Relaxed structures from a DFT study of an N dangling bond (backed by two Si) near the interface of Si3N4 on Si(001)

They can include metastable forms and reference structures, such as a clean host or a free molecule. Learned potentials proposed many of the starting structures, and made any amorphous part.

A periodic cell (H17N72Si163, charge +1), relaxed in r2SCAN:
252
Lattice="11.5491 0 0 0 11.5491 0 0.5542 0.4135 28.1478" pbc="T T T"
Si 6.581 8.972 0.025
N 11.397 4.976 0.127
N 6.597 10.668 0.131
H 11.541 5.978 0.197
N 4.012 3.93 0.482
N 4.183 0.242 0.579
Si 9.78 0.396 0.813
Si 9.731 8.458 0.94
Si 9.895 4.474 0.951
Si 2.469 3.441 1.141
Si 5.652 3.794 1.149
Si 2.578 11.524 1.229
Si 2.825 7.731 1.316
Si 5.677 11.44 1.404
Si 5.229 7.848 1.533
Si 9.971 2.331 2.246
Si 2.118 5.675 2.337
Si 9.739 6.366 2.355
Si 5.858 5.812 2.509
Si 9.646 10.161 2.512
Si 6.027 1.938 2.563
Si 2.175 9.636 2.576
Si 2.275 1.802 2.719
Si 5.722 9.688 2.926
Si 8.045 2.152 3.737
Si 0.168 6.032 3.676
Si 0.214 2.135 3.802
Si 7.857 6.039 3.756
Si 0.111 9.872 3.771
Si 3.957 5.784 3.89
Si 4.172 1.946 4.04
Si 7.821 9.843 3.957
Si 3.847 9.747 4.217
Si 0.178 4.107 5.116
Si 7.929 4.08 5.122
Si 0.152 7.913 5.138
Si 0.166 0.216 5.207
Si 7.897 0.265 5.237
Si 7.847 7.878 5.245
Si 4.042 3.935 5.301
Si 3.946 7.705 5.324
Si 4.011 0.132 5.489
Si 9.827 4.056 6.521
Si 9.809 0.175 6.608
Si 2.063 4.028 6.566
Si 6.019 4.03 6.559
Si 2.012 7.844 6.608
Si 5.927 7.833 6.601
Si 9.802 7.854 6.552
Si 2.017 0.204 6.688
Si 6.012 0.183 6.686
Si 9.809 2.148 7.922
Si 9.806 5.947 7.941
Si 5.973 2.145 7.98
Si 2.036 2.152 7.988
Si 2.05 5.931 7.958
Si 5.96 5.926 7.963
Si 2.064 9.769 7.971
Si 5.968 9.753 7.975
Si 9.8 9.767 7.955
Si 7.905 2.148 9.317
Si 4.006 2.152 9.294
Si 7.883 5.947 9.314
Si 11.707 5.933 9.337
Si 4.003 5.956 9.286
Si 7.88 9.735 9.342
Si 11.711 9.744 9.35
Si 4.015 9.767 9.303
Si 11.683 2.149 9.35
Si 4.011 0.181 10.589
Si 7.885 0.182 10.602
Si 11.712 0.175 10.624
Si 3.991 4.068 10.678
Si 7.872 4.063 10.714
Si 11.712 4.061 10.739
Si 4.009 7.844 10.698
Si 7.865 7.818 10.741
Si 11.724 7.82 10.744
Si 5.943 0.219 11.92
Si 2.1 0.201 11.955
Si 5.907 4.085 12.041
Si 9.794 11.669 11.965
Si 2.106 4.08 12.095
Si 9.792 4.071 12.089
Si 2.116 7.829 12.122
Si 5.911 7.826 12.1
Si 9.793 7.784 12.107
Si 2.141 2.102 13.347
Si 5.874 2.124 13.307
Si 9.801 2.059 13.263
Si 2.068 9.855 13.329
Si 5.971 9.867 13.274
Si 9.791 9.759 13.352
Si 2.136 5.931 13.6
Si 5.875 5.912 13.558
Si 9.798 5.918 13.59
Si 7.846 2.02 14.527
Si 11.725 2.023 14.592
Si 4.042 10.02 14.574
Si 7.856 9.737 14.676
Si 11.704 9.777 14.715
Si 4.019 2.195 14.79
Si 7.806 5.846 14.918
Si 11.76 5.924 14.986
Si 4.022 5.925 15.116
Si 7.849 11.719 15.919
Si 4.119 8.219 15.973
Si 11.635 11.726 16.018
Si 4.011 0.282 16.122
Si 7.868 3.743 16.074
Si 11.718 3.792 16.094
Si 7.771 7.866 16.144
Si 11.837 7.978 16.245
Si 3.996 3.808 16.573
H 9.608 9.789 17.122
Si 9.68 0.68 17.286
Si 9.799 3.156 17.282
Si 9.739 8.302 17.309
Si 2.36 8.681 17.401
Si 6.028 11.703 17.391
Si 1.989 11.79 17.403
Si 5.907 8.53 17.467
Si 6.175 3.22 17.645
Si 1.81 3.312 17.735
N 6.073 10.134 18.176
N 2.106 10.249 18.257
N 1.625 1.642 18.478
N 6.284 1.553 18.451
N 2.772 7.436 18.549
N 5.658 7.376 18.738
H 6.388 6.672 18.81
N 9.812 3.999 18.868
N 6.656 4.338 18.941
N 1.343 4.529 18.939
H 11.588 7.184 18.903
H 6.787 10.097 18.915
N 4.024 5.1 19.435
Si 4.183 6.834 19.41
N 11.131 9.894 19.44
Si 9.926 11.158 19.406
Si 1.357 7.334 19.547
Si 9.822 8.717 19.615
Si 8.233 4.07 19.669
Si 11.338 4.251 19.759
Si 1.244 10.152 19.797
Si 0.785 1.371 20.055
N 8.746 10.08 20.119
N 10.671 0.876 20.223
Si 6.425 1.688 20.217
Si 5.377 4.305 20.19
Si 2.478 4.894 20.268
H 10.049 1.656 20.412
N 7.834 2.621 20.609
N 1.637 8.736 20.553
N 5.112 2.707 20.694
N 0.515 2.93 20.66
N 1.754 6.335 20.821
N 1.595 11.538 20.809
H 4.008 10.254 20.873
N 9.299 7.762 20.981
N 8.4 5.051 21.081
H 6.122 8.649 21.058
N 4.167 7.176 21.184
N 10.96 5.071 21.266
N 5.997 0.562 21.5
Si 2.59 7.73 21.532
H 6.527 5.794 21.609
Si 8.351 9.216 21.597
N 5.788 5.104 21.668
Si 9.602 6.152 21.68
N 6.626 9.219 21.737
N 3.099 4.377 21.817
N 3.994 10.397 21.885
Si 11.257 3.493 22.047
Si 8.306 3.592 21.991
Si 4.891 1.798 22.152
Si 4.294 5.708 22.22
Si 2.661 11.476 22.232
Si 5.707 10.575 22.291
N 3.176 1.578 22.363
N 9.792 2.783 22.38
H 11.607 8.762 22.481
Si 2.509 3.109 22.84
H 11.051 11.562 22.799
N 11.319 7.969 23.042
N 2.425 8.078 23.118
N 0.824 3.044 23.224
N 8.977 9.542 23.221
N 9.295 6.419 23.414
N 7.995 3.813 23.702
N 8.23 0.948 23.835
N 5.451 2.038 23.81
Si 9.828 8.085 23.821
N 2.107 10.839 23.809
N 10.906 11.524 23.808
Si 9.108 2.42 23.901
N 4.223 5.954 23.925
Si 1.115 7.426 23.929
N 6.059 10.829 23.999
N 1.364 5.785 24.098
Si 9.238 11.088 24.16
H 4.447 7.929 24.262
Si 2.679 9.248 24.318
Si 6.602 0.887 24.435
N 3.087 3.528 24.378
H 0.597 5.272 24.521
Si 8.392 5.331 24.479
N 4.31 8.833 24.708
Si 11.979 2.74 24.846
Si 2.833 5.201 24.753
Si 0.808 11.537 24.776
N 7.044 6.313 24.88
Si 5.501 5.649 25.026
N 10.272 2.507 25.081
Si 4.479 2.801 25.062
N 1.415 8.429 25.324
Si 5.572 9.782 25.289
N 1.3 1.484 25.534
N 10.108 8.403 25.546
N 5.238 4.146 25.789
N 8.82 10.852 25.833
N 11.937 4.078 25.915
N 9.107 4.886 26.013
N 6.607 1.017 26.181
N 11.903 10.709 26.155
N 3.944 1.734 26.311
Si 10.289 3.723 26.259
N 6.996 8.858 26.278
Si 11.674 9.029 26.252
Si 8.832 9.245 26.332
Si 6.788 7.088 26.444
N 2.817 5.331 26.498
N 4.784 10.591 26.54
N 5.213 6.519 26.592
Si 2.325 1.708 26.927
Si 8.041 0.418 27.021
Si 5.07 0.653 26.997
H 4.037 10.071 26.981
Si 4.454 5.058 27.078
Si 1.421 4.557 27.161
H 10.233 3.271 27.663
Si 8.476 5.039 27.664
N 7.853 6.631 27.659
Si 12.051 11.044 27.832
N 9.161 1.261 27.883
N 2.054 3.16 27.94
H 8.515 7.332 27.967
H 2.99 8.335 28.038
N 8.87 9.043 28.049
N 11.637 9.216 28.027
N 2.079 11.868 27.985
N 7.297 3.972 28.085

A periodic cell (H17N72Si163, charge +1), relaxed in HSE06:
252
Lattice="11.5491 0 0 0 11.5491 0 0.5542 0.4135 28.1478" pbc="T T T"
Si 6.565 8.915 0.042
N 11.437 4.978 0.131
N 6.602 10.602 0.134
H 0.045 5.978 0.174
N 3.994 3.998 0.495
N 4.179 0.215 0.567
H 7.064 6.453 0.554
Si 9.73 0.413 0.791
Si 9.687 8.408 0.947
Si 10.03 4.514 1.103
Si 2.457 3.462 1.17
Si 2.571 11.51 1.236
Si 5.574 4.053 1.253
Si 2.789 7.734 1.366
Si 5.683 11.443 1.385
Si 5.172 7.904 1.6
Si 10.016 2.305 2.237
Si 6.092 2.016 2.42
Si 2.101 5.675 2.374
Si 9.773 6.392 2.411
Si 9.619 10.167 2.461
Si 2.168 9.656 2.602
Si 2.3 1.798 2.711
Si 5.816 5.923 2.687
Si 5.726 9.752 2.952
Si 8.062 2.187 3.707
Si 0.182 6.07 3.746
Si 0.243 2.147 3.812
Si 7.882 6.071 3.826
Si 0.091 9.891 3.765
Si 4.232 2.004 3.974
Si 3.881 5.842 3.979
Si 7.837 9.862 3.964
Si 3.845 9.786 4.237
Si 0.191 4.112 5.131
Si 7.941 4.084 5.132
Si 0.17 0.227 5.203
Si 7.904 0.295 5.218
Si 0.166 7.954 5.164
Si 4.058 3.947 5.308
Si 7.862 7.918 5.275
Si 3.937 7.771 5.371
Si 4.043 0.203 5.456
Si 9.836 4.07 6.534
Si 9.814 0.204 6.606
Si 2.073 4.041 6.576
Si 6.027 4.048 6.571
Si 2.009 7.888 6.648
Si 5.935 7.862 6.624
Si 9.816 7.885 6.58
Si 2.042 0.241 6.667
Si 6.027 0.212 6.683
Si 9.815 2.165 7.932
Si 9.818 5.965 7.949
Si 2.04 2.168 7.997
Si 5.984 2.164 7.989
Si 5.975 5.947 7.97
Si 2.062 5.951 7.965
Si 2.078 9.815 7.982
Si 5.978 9.785 7.983
Si 9.809 9.798 7.966
Si 4.012 2.168 9.3
Si 7.912 2.167 9.329
Si 11.719 5.947 9.344
Si 4.014 5.971 9.293
Si 7.893 5.963 9.323
Si 4.026 9.795 9.314
Si 11.689 2.166 9.361
Si 7.888 9.761 9.351
Si 11.724 9.78 9.358
Si 4.02 0.202 10.604
Si 7.892 0.201 10.614
Si 11.716 0.197 10.642
Si 4.002 4.083 10.685
Si 7.884 4.081 10.725
Si 7.875 7.835 10.745
Si 11.735 7.839 10.744
Si 4.02 7.862 10.702
Si 11.719 4.077 10.75
Si 5.951 0.235 11.931
Si 2.107 0.217 11.964
Si 5.916 4.096 12.048
Si 9.798 11.685 11.977
Si 2.115 4.09 12.101
Si 9.801 4.085 12.098
Si 2.123 7.843 12.123
Si 5.921 7.839 12.106
Si 9.802 7.798 12.108
Si 5.883 2.137 13.318
Si 9.807 2.071 13.273
Si 2.075 9.865 13.332
Si 5.979 9.88 13.281
Si 2.148 2.113 13.357
Si 9.796 9.769 13.358
Si 2.143 5.94 13.602
Si 5.883 5.921 13.564
Si 9.805 5.931 13.596
Si 7.855 2.028 14.532
Si 11.73 2.03 14.595
Si 4.048 10.025 14.573
Si 7.863 9.745 14.681
Si 11.71 9.784 14.713
Si 4.027 2.195 14.793
Si 7.813 5.852 14.923
Si 11.765 5.931 14.987
Si 4.027 5.926 15.116
Si 7.851 11.727 15.925
Si 4.12 8.221 15.971
Si 11.648 11.73 16.019
Si 4.016 0.281 16.128
Si 7.867 3.745 16.081
Si 11.719 3.796 16.097
Si 7.772 7.874 16.148
Si 11.843 7.984 16.244
Si 3.996 3.803 16.57
H 9.621 9.811 17.125
Si 9.69 0.682 17.277
Si 9.799 3.151 17.28
Si 9.746 8.319 17.297
Si 2.359 8.681 17.394
Si 6.031 11.701 17.389
Si 1.995 11.786 17.398
Si 5.904 8.532 17.464
Si 6.171 3.21 17.644
Si 1.81 3.303 17.728
N 6.083 10.133 18.175
N 2.114 10.245 18.256
N 6.279 1.55 18.459
N 1.633 1.639 18.477
N 2.77 7.431 18.545
N 5.649 7.375 18.736
H 6.375 6.67 18.799
N 9.808 3.988 18.873
N 6.651 4.327 18.945
N 1.339 4.518 18.939
H 11.583 7.187 18.884
H 6.824 10.095 18.882
N 4.022 5.091 19.435
Si 4.176 6.826 19.402
N 11.141 9.883 19.433
Si 9.942 11.149 19.387
Si 1.355 7.328 19.53
Si 9.833 8.712 19.603
Si 8.229 4.059 19.665
Si 11.335 4.238 19.753
Si 1.252 10.144 19.784
Si 0.793 1.36 20.038
N 8.765 10.073 20.114
N 10.684 0.861 20.216
Si 6.418 1.69 20.214
Si 5.375 4.293 20.186
Si 2.472 4.888 20.255
H 10.065 1.643 20.393
N 1.633 8.724 20.547
N 7.823 2.623 20.619
N 5.109 2.7 20.709
N 0.511 2.917 20.652
N 1.743 6.325 20.81
N 1.603 11.529 20.801
H 4.005 10.225 20.883
N 9.31 7.761 20.979
H 6.145 8.673 21.03
N 8.395 5.047 21.079
N 4.157 7.158 21.18
N 10.951 5.053 21.268
N 6.004 0.563 21.511
Si 2.579 7.71 21.519
H 6.514 5.792 21.587
Si 8.364 9.217 21.584
N 5.788 5.093 21.664
Si 9.599 6.148 21.666
N 6.638 9.226 21.728
N 3.091 4.366 21.806
N 4.001 10.391 21.889
Si 11.249 3.473 22.034
Si 8.306 3.593 21.988
Si 4.895 1.785 22.159
Si 4.284 5.688 22.196
Si 2.66 11.464 22.221
Si 5.712 10.572 22.284
N 3.182 1.562 22.365
N 9.782 2.762 22.367
H 11.6 8.681 22.417
Si 2.508 3.092 22.818
H 11.021 11.546 22.821
N 11.308 7.935 23.035
N 2.412 8.053 23.11
N 0.825 3.026 23.206
N 8.974 9.534 23.222
N 9.256 6.428 23.397
N 8.019 3.807 23.715
N 5.449 2.018 23.825
Si 9.818 8.081 23.803
N 2.093 10.824 23.795
N 10.889 11.511 23.83
N 8.231 0.923 23.884
Si 9.113 2.391 23.884
N 4.222 5.917 23.909
Si 1.103 7.405 23.922
N 6.058 10.807 24.004
N 1.357 5.764 24.093
H 4.417 7.912 24.247
Si 9.231 11.052 24.193
Si 2.653 9.234 24.299
N 3.074 3.5 24.369
Si 6.593 0.863 24.454
H 0.594 5.247 24.511
Si 8.408 5.333 24.459
Si 2.823 5.174 24.735
N 4.284 8.815 24.692
Si 12.011 2.715 24.826
Si 0.804 11.515 24.775
N 10.292 2.506 25.043
Si 5.477 5.599 25.018
N 7.047 6.245 24.956
Si 4.456 2.766 25.066
N 1.394 8.415 25.31
Si 5.54 9.76 25.273
N 1.299 1.457 25.539
N 10.095 8.366 25.533
N 5.21 4.113 25.806
N 11.963 4.039 25.915
N 8.802 10.78 25.869
N 9.204 4.961 25.993
N 6.59 0.984 26.199
Si 10.325 3.704 26.204
Si 11.652 9.015 26.242
N 11.904 10.688 26.151
N 3.927 1.697 26.31
N 6.976 8.782 26.298
Si 6.693 7.054 26.445
Si 8.815 9.162 26.357
N 2.796 5.313 26.477
N 5.131 6.513 26.548
N 4.779 10.549 26.544
Si 2.314 1.684 26.945
Si 5.05 0.613 26.997
H 4.047 10.019 26.994
Si 8.025 11.915 27.035
Si 4.409 5.047 27.069
Si 1.43 4.532 27.164
H 10.098 3.256 27.588
Si 8.843 5.063 27.672
N 7.585 6.333 27.834
Si 12.009 11.038 27.829
N 9.085 1.299 27.877
N 2.076 3.155 27.949
N 8.799 8.819 28.046
N 11.567 9.21 28.008
N 2.049 11.856 28.003
N 7.195 4.894 28.066
H 2.98 8.332 28.08

A periodic cell (H17N72Si163, charge -1), relaxed in HSE06:
252
Lattice="11.5491 0 0 0 11.5491 0 0.5542 0.4135 28.1478" pbc="T T T"
Si 6.572 8.953 0.033
N 11.386 4.989 0.11
N 6.551 10.646 0.114
H 0.064 5.959 0.279
N 4.007 3.943 0.48
N 4.169 0.234 0.577
Si 9.76 0.41 0.826
Si 9.871 4.516 0.949
Si 9.725 8.462 0.957
Si 2.47 3.46 1.147
Si 5.661 3.782 1.128
Si 2.566 11.524 1.235
Si 2.838 7.723 1.351
Si 5.66 11.428 1.411
Si 5.236 7.831 1.563
Si 9.959 2.353 2.214
Si 2.122 5.662 2.352
Si 9.753 6.361 2.351
Si 6.002 1.938 2.546
Si 5.875 5.784 2.498
Si 9.653 10.178 2.5
Si 2.184 9.642 2.584
Si 2.268 1.805 2.711
Si 5.725 9.687 2.926
Si 8.033 2.154 3.717
Si 0.169 6.053 3.689
Si 0.195 2.143 3.786
Si 7.859 6.051 3.763
Si 0.117 9.873 3.777
Si 3.969 5.779 3.887
Si 4.165 1.932 4.043
Si 7.832 9.842 3.957
Si 3.855 9.742 4.227
Si 0.181 4.108 5.105
Si 7.929 4.077 5.106
Si 0.168 7.915 5.142
Si 0.166 0.222 5.196
Si 7.895 0.27 5.221
Si 7.852 7.879 5.241
Si 4.047 3.928 5.293
Si 3.947 7.701 5.318
Si 4.005 0.133 5.494
Si 9.825 4.058 6.511
Si 9.808 0.178 6.601
Si 2.063 4.032 6.557
Si 6.021 4.03 6.553
Si 2.021 7.846 6.614
Si 5.929 7.837 6.599
Si 9.808 7.86 6.553
Si 2.012 0.203 6.69
Si 6.014 0.185 6.683
Si 9.81 2.152 7.914
Si 9.812 5.948 7.934
Si 5.977 2.148 7.976
Si 2.036 2.157 7.984
Si 2.054 5.93 7.958
Si 5.967 5.929 7.956
Si 2.063 9.768 7.975
Si 5.97 9.755 7.973
Si 9.804 9.768 7.952
Si 4.007 2.155 9.291
Si 7.908 2.152 9.315
Si 11.684 2.153 9.348
Si 7.886 5.948 9.311
Si 11.71 5.933 9.336
Si 4.008 5.955 9.284
Si 7.881 9.739 9.34
Si 4.017 9.773 9.304
Si 11.713 9.746 9.354
Si 4.014 0.186 10.592
Si 7.888 0.185 10.601
Si 11.712 0.178 10.626
Si 3.998 4.07 10.68
Si 7.879 4.068 10.715
Si 11.713 4.063 10.742
Si 4.013 7.845 10.698
Si 7.869 7.819 10.74
Si 11.724 7.817 10.747
Si 5.946 0.224 11.921
Si 2.101 0.206 11.955
Si 5.913 4.086 12.043
Si 9.795 11.674 11.967
Si 2.11 4.08 12.096
Si 9.795 4.074 12.092
Si 2.117 7.831 12.121
Si 5.915 7.828 12.102
Si 9.793 7.785 12.109
Si 5.88 2.127 13.313
Si 9.804 2.062 13.267
Si 2.071 9.857 13.328
Si 5.975 9.872 13.277
Si 2.144 2.103 13.352
Si 9.792 9.761 13.354
Si 2.139 5.931 13.601
Si 5.88 5.913 13.562
Si 9.799 5.92 13.596
Si 7.852 2.024 14.529
Si 11.726 2.026 14.593
Si 4.043 10.022 14.571
Si 7.859 9.742 14.68
Si 11.705 9.781 14.712
Si 4.023 2.192 14.79
Si 7.809 5.847 14.925
Si 11.761 5.926 14.988
Si 4.023 5.921 15.116
Si 7.85 11.726 15.925
Si 4.116 8.22 15.972
Si 11.642 11.728 16.018
Si 4.013 0.28 16.127
Si 7.864 3.74 16.082
Si 11.718 3.791 16.099
Si 7.772 7.871 16.15
Si 11.839 7.983 16.244
Si 3.994 3.802 16.574
H 9.619 9.81 17.117
Si 9.687 0.68 17.281
Si 9.797 3.152 17.285
Si 9.745 8.32 17.305
Si 2.355 8.684 17.397
Si 6.029 11.706 17.389
Si 1.99 11.79 17.399
Si 5.902 8.532 17.464
Si 6.17 3.213 17.651
Si 1.808 3.308 17.737
N 6.081 10.135 18.17
N 2.11 10.249 18.254
N 1.629 1.641 18.477
N 6.277 1.553 18.457
N 2.768 7.435 18.543
N 5.643 7.379 18.735
H 6.374 6.68 18.813
N 9.809 3.993 18.869
N 6.65 4.334 18.943
N 1.339 4.523 18.942
H 11.589 7.196 18.884
H 6.81 10.097 18.89
N 4.018 5.099 19.429
Si 4.172 6.832 19.411
N 11.142 9.886 19.43
Si 9.94 11.15 19.395
Si 1.357 7.337 19.537
Si 9.832 8.714 19.614
Si 8.229 4.066 19.671
Si 11.334 4.242 19.76
Si 1.252 10.152 19.79
Si 0.792 1.366 20.048
N 8.765 10.074 20.114
N 10.683 0.866 20.212
Si 6.418 1.697 20.22
Si 5.371 4.304 20.191
Si 2.474 4.897 20.265
H 10.065 1.638 20.437
N 1.64 8.733 20.544
N 7.828 2.626 20.61
N 5.108 2.709 20.703
N 0.511 2.923 20.655
N 1.745 6.335 20.813
N 1.604 11.536 20.803
H 4.011 10.268 20.88
N 9.305 7.76 20.978
H 6.138 8.676 21.04
N 8.4 5.051 21.079
N 4.153 7.17 21.18
N 10.954 5.061 21.265
N 5.995 0.57 21.501
Si 2.579 7.724 21.531
H 6.531 5.784 21.609
Si 8.364 9.218 21.597
N 5.781 5.11 21.659
Si 9.602 6.152 21.687
N 6.638 9.238 21.724
N 3.096 4.377 21.807
N 4 10.408 21.889
Si 11.255 3.485 22.045
Si 8.312 3.592 21.991
Si 4.892 1.797 22.162
Si 4.286 5.704 22.216
Si 2.661 11.479 22.237
Si 5.713 10.582 22.297
N 3.176 1.581 22.356
N 9.791 2.769 22.366
H 11.607 8.749 22.497
Si 2.508 3.111 22.836
H 11.042 11.558 22.811
N 11.316 7.949 23.044
N 2.415 8.083 23.115
N 0.827 3.046 23.215
N 8.987 9.541 23.213
N 9.285 6.42 23.413
N 8.006 3.809 23.692
N 8.23 0.947 23.842
N 5.447 2.026 23.815
Si 9.826 8.082 23.825
N 2.096 10.846 23.803
N 10.898 11.523 23.817
Si 9.115 2.416 23.898
N 4.222 5.951 23.917
Si 1.114 7.424 23.94
N 6.066 10.821 24
N 1.374 5.785 24.109
Si 9.232 11.083 24.171
H 4.428 7.928 24.271
Si 2.669 9.257 24.315
Si 6.602 0.879 24.448
N 3.087 3.522 24.37
Si 8.395 5.322 24.489
H 0.621 5.276 24.565
N 4.301 8.842 24.695
Si 11.989 2.751 24.845
Si 2.842 5.194 24.761
Si 0.801 11.546 24.785
N 7.042 6.299 24.878
Si 5.496 5.647 25.027
N 10.287 2.521 25.06
Si 4.472 2.791 25.069
N 1.404 8.446 25.317
Si 5.571 9.776 25.296
N 1.304 1.49 25.532
N 10.102 8.41 25.542
N 5.219 4.146 25.776
N 8.793 10.835 25.824
N 11.944 4.087 25.904
N 9.113 4.883 26.006
N 6.597 1.004 26.183
N 11.898 10.72 26.159
N 3.94 1.728 26.314
Si 10.294 3.723 26.261
N 6.983 8.846 26.277
Si 11.663 9.044 26.258
Si 8.82 9.237 26.341
Si 6.79 7.073 26.447
N 2.818 5.328 26.498
N 4.762 10.589 26.524
N 5.208 6.514 26.576
Si 2.322 1.712 26.941
Si 5.065 0.641 27.007
H 4.037 10.06 26.984
Si 8.026 11.944 27.037
Si 4.456 5.052 27.082
Si 1.414 4.562 27.167
H 10.25 3.211 27.629
Si 8.474 5.019 27.677
N 7.859 6.626 27.652
Si 12.03 11.057 27.845
N 9.152 1.221 27.873
N 2.056 3.167 27.941
H 8.52 7.326 27.954
N 8.861 9.04 28.049
N 11.62 9.23 28.022
N 2.067 11.872 27.988
N 7.287 3.965 28.061
H 3.008 8.328 28.072
